Relaxed crystal structures

Ba5Ta2O9Cl2 (P63/mmc), relaxed in r2SCAN:
{"group": "P6_3/mmc", "cell": {"a": 5.966, "c": 24.953}, "sites": [["Ba", "2c", "1/3", "2/3", 0.25], ["Ba", "4f", "1/3", "2/3", 0.0822], ["Ba", "4f", "1/3", "2/3", 0.6725], ["Ta", "4e", 0, 0, 0.1898], ["O", "6h", 0.852, 0.704, 0.25], ["O", "12k", 0.1628, 0.3256, 0.1557], ["Cl", "4f", "1/3", "2/3", 0.5473]]}

Ba3Si2B6O16 (P-1), relaxed in r2SCAN:
{"group": "P-1", "cell": {"a": 5.032, "b": 7.574, "c": 8.948, "alpha": 79.26, "beta": 68.94, "gamma": 92.63}, "sites": [["Ba", "1d", 0.5, 0, 0], ["Ba", "2i", 0.6448, 0.5799, 0.7341], ["Si", "2i", 0.3187, 0.8262, 0.4405], ["B", "2i", 0.8875, 0.7597, 0.296], ["B", "2i", 0.7685, 0.0915, 0.2529], ["B", "2i", -0.0558, 0.6953, 1.0245], ["O", "2i", 0.0834, 0.7265, 0.3885], ["O", "2i", 0.587, 0.7059, 0.415], ["O", "2i", 0.4511, 0.0279, 0.3276], ["O", "2i", 0.151, 0.8218, 0.6335], ["O", "2i", 0.9298, 0.945, 0.2049], ["O", "2i", -0.0341, 0.6389, 0.1785], ["O", "2i", 0.7997, 0.2283, 0.1045], ["O", "2i", 0.6945, 0.6757, 1.0056]]}
